Relaxed structures: Fd-3m ScNi2(100) on Fm-3m CaO(100)

1 cell of ScNi2(100) on 2 of CaO(100), with [01-1] along [001]; the film is strained by −0.9% and −0.9% in the plane and +1.0% along its normal. The learned potential PET-MAD placed the film on the substrate, for up to three pairs of terminations. DFT then relaxed up to 6 Å on each side of the interface, with the rest of the substrate held and the rest of the film rigid, and the same atoms of each slab alone.

The interface (16 Ca, 14 Ni, 16 O and 7 Sc atoms), relaxed in r2SCAN+rVV10:
53
Lattice="3.3892 3.3892 0 -3.3892 3.3892 0 0 0 43.2" pbc="T T F"
O -0.001 3.386 6.686
Ca -1.694 5.081 6.655
Ca 1.695 5.081 6.655
O -0.001 6.775 6.686
O 1.694 1.694 9.031
Ca -3.388 3.388 9.021
Ca 0.001 3.388 9.021
O 1.694 5.084 9.031
O 0 0 11.413
Ca -1.695 1.695 11.413
Ca 1.695 1.695 11.413
O 0 3.389 11.413
Ca 0 0 13.809
O -1.695 1.695 13.809
O 1.695 1.695 13.809
Ca 0 3.389 13.809
O 0 0 16.206
Ca -1.695 1.695 16.206
Ca 1.695 1.695 16.206
O 0 3.389 16.206
Ca 0 0 18.602
O -1.695 1.695 18.602
O 1.695 1.695 18.602
Ca 0 3.389 18.602
Ca -1.686 1.687 20.96
Ca 1.683 1.707 20.998
O -3.376 3.377 20.997
O -0.012 3.402 20.998
O -1.641 1.641 23.199
Ca -3.344 3.346 23.416
Ca -0.046 3.437 23.39
O 1.663 1.729 23.528
Ni -1.479 1.485 25.111
Sc 1.399 1.993 25.652
Ni -1.372 3.061 26.743
Ni 0.334 4.77 26.745
Sc -0.516 0.518 27.503
Ni 0.31 3.082 28.401
Ni -1.399 4.79 28.399
Sc -2.232 2.232 29.282
Ni 0.307 1.389 30.12
Ni 1.999 3.081 30.126
Sc -0.54 3.929 30.984
Ni -1.392 1.393 31.833
Ni -3.078 3.078 31.831
Sc 1.138 2.218 32.685
Ni -1.382 3.089 33.568
Ni 0.31 4.781 33.571
Sc 2.805 3.885 34.352
Ni 0.324 3.063 35.249
Ni -1.408 4.795 35.25
Sc 1.09 5.56 36.131
Ni 0.038 1.121 36.584

The strained slab of Fd-3m ScNi2(100) alone (14 Ni and 7 Sc atoms), relaxed in r2SCAN+rVV10:
21
Lattice="3.3892 3.3892 0 -3.3892 3.3892 0 0 0 25.6" pbc="T T F"
Ni -1.139 1.152 7.185
Sc 1.244 2.155 7.618
Ni -1.409 3.062 8.518
Ni 0.338 4.806 8.518
Sc -0.496 0.505 9.429
Ni 0.31 3.087 10.186
Ni -1.375 4.774 10.196
Sc -2.211 2.218 11.12
Ni 0.317 1.397 11.938
Ni 1.998 3.078 11.944
Sc -0.539 3.935 12.802
Ni -3.077 3.084 13.649
Ni -1.391 1.399 13.651
Sc 1.138 2.224 14.503
Ni -1.381 3.095 15.386
Ni 0.311 4.787 15.389
Sc 2.806 3.892 16.17
Ni 0.324 3.069 17.067
Ni -1.408 4.801 17.068
Sc 1.091 5.566 17.949
Ni 0.039 1.127 18.402

The interface (16 Ca, 14 Ni, 16 O and 7 Sc atoms), relaxed in r2SCAN+rVV10:
53
Lattice="3.3892 3.3892 0 -3.3892 3.3892 0 0 0 43.2" pbc="T T F"
Ca -1.694 5.081 6.623
Ca 1.695 5.081 6.623
O -0.001 3.386 6.654
O -0.001 6.775 6.654
O 1.694 1.694 8.999
Ca -3.388 3.388 8.989
Ca 0.001 3.388 8.989
O 1.694 5.084 8.999
O 0 0 11.381
Ca -1.695 1.695 11.381
Ca 1.695 1.695 11.381
O 0 3.389 11.381
Ca 0 0 13.777
O -1.695 1.695 13.777
O 1.695 1.695 13.777
Ca 0 3.389 13.777
O 0 0 16.174
Ca -1.695 1.695 16.174
Ca 1.695 1.695 16.174
O 0 3.389 16.174
Ca 0 0 18.57
O -1.695 1.695 18.57
O 1.695 1.695 18.57
Ca 0 3.389 18.57
Ca -1.696 1.696 20.946
Ca 1.694 1.696 20.947
O -0.001 0.001 20.969
O -0.001 3.391 20.966
O -1.697 1.697 23.138
Ca -0.002 0.002 23.396
Ca -0.003 3.392 23.403
O 1.692 1.698 23.616
Sc 1.69 1.7 25.69
Ni -0.893 2.515 26.511
Ni 0.875 4.283 26.51
Sc -0.009 0.011 27.475
Ni 0.835 2.555 28.189
Ni -0.853 4.243 28.191
Sc -1.704 1.705 29.125
Ni 0.843 0.864 29.941
Ni 2.526 2.547 29.941
Sc -0.011 3.4 30.809
Ni -0.857 0.859 31.658
Ni -2.552 2.553 31.66
Sc 1.683 1.705 32.53
Ni -0.864 2.546 33.37
Ni 0.843 4.253 33.369
Sc -0.009 0.011 34.263
Ni 0.836 2.555 35.036
Ni -0.854 4.246 35.036
Sc -1.705 1.705 36.077
Ni 0.815 0.834 36.63
Ni 2.565 2.584 36.627

The strained slab of Fd-3m ScNi2(100) alone (14 Ni and 7 Sc atoms), relaxed in r2SCAN+rVV10:
21
Lattice="3.3892 3.3892 0 -3.3892 3.3892 0 0 0 24" pbc="T T F"
Sc 1.676 1.713 6.547
Ni -0.904 2.522 7.351
Ni 0.868 4.292 7.35
Sc -0.018 0.018 8.294
Ni 0.832 2.558 8.998
Ni -0.868 4.258 8.997
Sc -1.712 1.713 9.932
Ni 0.836 0.872 10.762
Ni 2.518 2.554 10.763
Sc -0.018 3.408 11.623
Ni -0.865 0.867 12.475
Ni -2.559 2.561 12.476
Sc 1.675 1.713 13.347
Ni -0.872 2.554 14.187
Ni 0.835 4.261 14.185
Sc -0.017 0.019 15.079
Ni 0.828 2.563 15.853
Ni -0.862 4.254 15.852
Sc -1.713 1.713 16.893
Ni 0.808 0.843 17.447
Ni 2.558 2.592 17.444

The interface (16 Ca, 14 Ni, 16 O and 7 Sc atoms), relaxed in r2SCAN+rVV10:
53
Lattice="3.3892 3.3892 0 -3.3892 3.3892 0 0 0 43.2" pbc="T T F"
O -0.001 3.386 6.748
Ca -1.694 5.081 6.717
Ca 1.695 5.081 6.717
O -0.001 6.775 6.748
O 1.694 1.694 9.093
Ca -3.388 3.388 9.083
Ca 0.001 3.388 9.083
O 1.694 5.084 9.093
O 0 0 11.475
Ca -1.695 1.695 11.475
Ca 1.695 1.695 11.475
O 0 3.389 11.475
Ca 0 0 13.871
O -1.695 1.695 13.871
O 1.695 1.695 13.871
Ca 0 3.389 13.871
O 0 0 16.268
Ca -1.695 1.695 16.268
Ca 1.695 1.695 16.268
O 0 3.389 16.268
Ca 0 0 18.664
O -1.695 1.695 18.664
O 1.695 1.695 18.664
Ca 0 3.389 18.664
Ca 1.689 1.689 21.037
O 3.382 3.382 21.014
Ca -1.684 1.706 21.055
O 0.013 3.403 21.08
O 1.639 1.64 23.318
Ca 3.366 3.366 23.353
Ca 0.038 3.428 23.521
O -1.668 1.722 23.593
Ni 1.391 1.392 25.339
Sc -1.479 1.911 25.828
Ni 3.048 3.049 25.901
Ni 1.098 2.812 27.19
Ni -0.578 4.488 27.19
Sc 0.364 0.364 28.023
Ni 1.159 4.549 28.843
Ni -0.53 2.86 28.921
Sc 2.027 2.029 29.753
Ni -0.553 1.145 30.601
Ni -2.245 2.837 30.601
Sc 0.292 3.683 31.443
Ni 1.144 1.144 32.318
Ni 2.83 2.831 32.318
Sc -1.402 1.989 33.133
Ni 1.141 2.834 34.067
Ni -0.558 4.534 34.072
Sc 0.291 0.292 34.787
Ni -0.588 2.8 35.712
Ni 1.174 4.56 35.714
Sc 1.984 1.985 36.526

The strained slab of Fd-3m ScNi2(100) alone (14 Ni and 7 Sc atoms), relaxed in r2SCAN+rVV10:
21
Lattice="3.3892 3.3892 0 -3.3892 3.3892 0 0 0 24" pbc="T T F"
Ni 1.132 1.133 6.533
Ni 2.869 2.871 6.535
Sc -1.39 2.001 7.077
Ni 1.155 2.845 8.125
Ni -0.546 4.546 8.125
Sc 0.305 0.307 8.912
Ni -0.538 2.854 9.795
Ni 1.146 4.537 9.795
Sc 1.999 2.002 10.681
Ni -0.545 1.155 11.513
Ni -2.236 2.847 11.513
Sc 0.304 3.696 12.365
Ni 1.156 1.157 13.24
Ni 2.842 2.844 13.24
Sc -1.39 2.002 14.055
Ni 1.153 2.847 14.989
Ni -0.546 4.547 14.993
Sc 0.303 0.305 15.709
Ni -0.576 2.813 16.634
Ni 1.186 4.573 16.636
Sc 1.996 1.998 17.448
